Relaxed structures from a DFT study of the aqueous equilibrium [Zn(HO2)2(H2O)3] + HO2⁻ ⇌ [Zn(HO2)3(H2O)2]⁻ + H2O; ligand, in any protonation state: peroxide

They can include metastable forms and fragments. Learned potentials proposed many of the starting structures.

A dissolved species (5 H, 7 O and 1 Zn atoms, charge -1, singlet), relaxed in B3LYP-D4 in a continuum of water:
13
pbc="F F F"
Zn -0.083 1.195 0.334
O -0.009 0.265 2.054
O -0.135 -1.171 1.761
O 1.088 0.179 -0.938
O 1.836 -0.797 -0.14
O -1.145 -1.07 -1.43
O -1.691 -0.383 -0.281
O -0.609 2.976 0.036
H -0.323 3.266 -0.842
H -1.39 -0.948 0.48
H 0.655 -1.332 1.193
H 2.016 -1.5 -0.789
H -0.21 -0.681 -1.437

A dissolved species (7 H, 8 O and 1 Zn atoms, charge -1, singlet), relaxed in B3LYP-D4 in a continuum of water:
16
pbc="F F F"
Zn 0.014 0.001 0.318
O 2.691 0.575 1.578
O 2.142 0.412 0.222
O -1.174 1.589 0.268
O -1.646 1.862 -1.093
O -0.485 -1.918 0.342
O -0.847 -2.391 -0.998
O 0.102 -0.026 -1.895
O 0.418 0.148 2.385
H -0.621 0.635 -1.989
H 1.466 0.329 2.213
H -2.572 1.569 -1.062
H 2.301 1.275 -0.199
H -0.326 -0.91 -1.957
H -1.817 -2.436 -0.956
H 0.353 -0.715 2.822

A dissolved species (3 H, 6 O and 1 Zn atoms, charge -1, singlet), relaxed in B3LYP-D4 in a continuum of water:
10
pbc="F F F"
Zn -0.344 -0.013 0.617
O 0.549 0.867 -1.836
O -0.12 -0.314 -1.276
O -2.016 -2.167 0.825
O -1.427 -1.147 1.697
O 1.658 1.965 0.462
O 0.529 1.554 1.308
H 1.358 1.729 -0.447
H 1.269 0.468 -2.354
H -1.457 -2.942 1.005

A dissolved species (5 H, 7 O and 1 Zn atoms, charge -1, singlet), relaxed in B3LYP-D4 in a continuum of water:
13
pbc="F F F"
Zn -0.599 0.442 -0.217
O -1.974 -0.9 0.264
O -1.306 -2.195 0.444
O 0.452 1.336 1.202
O 1.615 0.499 1.52
O -1.19 1.543 -1.705
O -0.257 2.663 -1.871
O 0.916 -1.014 -0.635
H 1.496 -0.748 0.114
H -1.225 -2.264 1.411
H 1.349 0.064 2.349
H 0.327 2.348 -2.581
H 0.395 -1.776 -0.294

A dissolved species (7 H, 8 O and 1 Zn atoms, charge -1, singlet), relaxed in B3LYP-D4 in a continuum of water:
16
pbc="F F F"
Zn -0.028 -0.267 0.079
O 0.848 -2.009 -1.285
O 0.234 -3.207 -0.753
O -0.634 0.592 -1.6
O -0.942 2.009 -1.38
O -1.044 1.647 1.247
O 0.111 2.311 1.812
O -1.105 -1.722 0.8
O 1.573 0.388 0.979
H 2.233 0.672 0.331
H -0.382 -2.77 -0.048
H 0.841 1.637 1.554
H 0.438 -1.922 -2.166
H -1.109 2.039 0.334
H -0.913 -1.858 1.739
H -0.121 2.458 -1.645

A dissolved species (5 H, 7 O and 1 Zn atoms, charge -1, singlet), relaxed in B3LYP-D4 in a continuum of water:
13
pbc="F F F"
Zn -0.597 0.23 0.332
O -1.105 1.703 -0.87
O -0.051 1.879 -1.875
O 1.99 -0.686 -0.92
O 1.608 0.554 -0.28
O -0.625 -0.662 2.942
O -0.952 0.559 2.199
O -0.378 -1.537 -0.435
H -0.36 1.333 -2.62
H 1.287 1.115 -1.037
H -1.501 -1.05 3.108
H -0.439 -2.22 0.249
H 1.124 -1.219 -0.792

A dissolved species (5 H, 7 O and 1 Zn atoms, charge -1, singlet), relaxed in B3LYP-D4 in a continuum of water:
13
pbc="F F F"
Zn 0.455 0.042 -0.634
O -1.772 -0.299 1.364
O -0.36 -0.03 1.523
O 0.484 2.617 -1.63
O 1.43 1.65 -1.064
O 1.598 -1.504 -0.217
O 0.991 -2.229 0.909
O -1.378 -0.287 -1.167
H -1.743 0.478 -1.635
H -1.832 -0.301 0.342
H 0.043 -0.936 1.616
H 0.322 3.215 -0.881
H 1.762 -2.415 1.472

A dissolved species (7 H, 8 O and 1 Zn atoms, charge -1, singlet), relaxed in B3LYP-D4 in a continuum of water:
16
pbc="F F F"
Zn -0.121 -0.087 0.069
O -2.979 -0.471 -0.074
O -1.845 -0.149 -0.948
O 1.439 2.322 0.268
O 0.436 1.577 1.038
O 2.046 -1.718 -0.91
O 1.059 -1.701 0.176
O -1.211 -0.783 1.885
O 0.964 0.602 -1.766
H -3.466 0.369 -0.033
H 2.266 2.12 0.739
H 1.737 -2.449 -1.471
H -1.222 -0.113 2.585
H -2.088 -0.713 1.433
H 1.599 -0.149 -1.716
H 1.386 1.344 -1.275

A dissolved species (5 H, 7 O and 1 Zn atoms, charge -1, singlet), relaxed in B3LYP-D4 in a continuum of water:
13
pbc="F F F"
Zn -0.203 0.298 0.574
O 2.177 -0.981 0.089
O 1.49 -0.441 1.277
O -0.249 -2.184 -0.652
O -1.231 -1.168 -0.243
O -2.533 1.692 0.99
O -1.155 1.703 1.496
O 0.801 1.091 -1.177
H 1.095 2.011 -1.076
H 1.515 -1.629 -0.246
H -0.309 -2.155 -1.622
H -3.011 1.217 1.691
H 1.612 0.544 -1.101

A dissolved species (7 H, 8 O and 1 Zn atoms, charge -1, singlet), relaxed in B3LYP-D4 in a continuum of water:
16
pbc="F F F"
Zn -0.092 -0.202 0.155
O -1.858 2.349 0.038
O -2.093 1.069 0.664
O 2.673 0.532 -1.109
O 2.249 -0.678 -0.444
O -0.993 -2.679 0.979
O -0.948 -1.925 -0.29
O 0.233 -0.5 2.043
O 0.188 1.256 -1.117
H -1.036 2.117 -0.508
H -2.829 0.698 0.142
H 1.773 0.988 -1.215
H 2.231 -1.332 -1.167
H 1.177 -0.628 2.213
H -0.537 -2.053 1.604
H -0.14 0.989 -1.99

A dissolved species with 12 outer waters (31 H, 20 O and 1 Zn atoms, charge -1, singlet), relaxed in B3LYP-D4 in a continuum of water:
52
pbc="F F F"
Zn -0.238 0.315 0.539
O 0.491 -1.35 -0.917
O -0.469 -2.415 -0.731
O -0.745 1.51 -0.976
O -0.66 2.924 -0.643
O -0.817 2.288 1.916
O 0.442 2.577 2.565
O -1.61 -0.976 1.015
O 1.46 0.548 1.463
H 2.145 0.736 0.791
H -1.065 -1.976 -0.007
H 1.014 1.795 2.199
H 0.27 -0.968 -1.818
H -0.765 2.784 1.048
H -1.457 -1.33 1.917
H 0.3 3.144 -0.836
O -0.984 -4.726 2.814
H -1.766 -4.97 2.297
H -0.285 -4.537 2.143
O 0.035 0.11 -3.079
H -0.216 0.823 -2.43
H -0.811 -0.129 -3.533
O 2.771 -0.025 -3.127
H 3.145 0.512 -3.842
H 1.795 0.029 -3.248
O -4.11 -0.547 0.336
H -4.479 -1.403 0.077
H -3.169 -0.745 0.637
O 1.716 -1.766 2.788
H 1.594 -2.486 2.135
H 1.678 -0.918 2.262
O -2.5 -0.483 -3.948
H -2.811 -0.035 -4.749
H -2.868 0.05 -3.191
O 3.239 1.161 -0.705
H 3.109 0.707 -1.577
H 4.198 1.215 -0.581
O 0.983 -3.909 1.054
H 1.588 -4.528 0.617
H 0.491 -3.453 0.327
O 1.897 3.562 -0.987
H 2.422 2.734 -0.876
H 1.966 4.031 -0.122
O -0.941 -2.011 3.592
H 0.018 -1.87 3.406
H -1.067 -2.968 3.407
O -3.255 0.997 -1.809
H -3.637 0.441 -1.089
H -2.345 1.229 -1.479
O 1.805 4.741 1.519
H 1.249 4.032 1.922
H 1.244 5.531 1.516

A dissolved species with 12 outer waters (31 H, 20 O and 1 Zn atoms, charge -1, singlet), relaxed in B3LYP-D4 in a continuum of water:
52
pbc="F F F"
Zn -0.253 -0.913 0.045
O -3.095 -1.042 0.436
O -2.143 -0.701 -0.62
O 2.026 0.724 -0.688
O 0.953 0.672 0.294
O 0.89 -3.35 -1.018
O 0.468 -2.771 0.256
O -0.981 -0.882 2.068
O 0.501 -0.969 -2.099
H -3.705 -0.259 0.447
H 2.778 0.291 -0.185
H 0.07 -3.836 -1.311
H -0.855 -0.031 2.557
H -1.932 -0.916 1.812
H 0.825 -1.897 -1.961
H 1.259 -0.375 -1.898
O -4.675 1.215 0.369
H -4.741 1.642 1.237
H -3.94 1.688 -0.099
O 2.111 1.449 2.585
H 2.227 2.402 2.377
H 1.694 1.095 1.75
O -2.445 1.971 -0.999
H -2.274 0.994 -0.928
H -1.805 2.369 -0.366
O -0.496 2.856 0.814
H 0.086 2.098 0.525
H -0.765 2.585 1.713
O 3.876 -0.308 0.938
H 3.615 0.282 1.669
H 3.493 -1.19 1.188
O -2.743 -2.312 -2.641
H -2.22 -1.921 -3.374
H -2.548 -1.703 -1.87
O 2.698 -2.648 1.626
H 3.2 -3.453 1.431
H 1.844 -2.724 1.092
O -1.418 -4.5 -1.78
H -1.331 -5.125 -2.515
H -1.93 -3.727 -2.15
O 1.967 4.115 1.583
H 2.433 3.92 0.737
H 1.042 3.859 1.379
O -0.957 -1.039 -4.431
H -1.268 -0.151 -4.663
H -0.375 -0.909 -3.645
O -0.518 1.48 3.359
H 0.47 1.508 3.287
H -0.724 1.55 4.303
O 3 3.305 -0.872
H 3.962 3.203 -0.926
H 2.65 2.382 -0.836
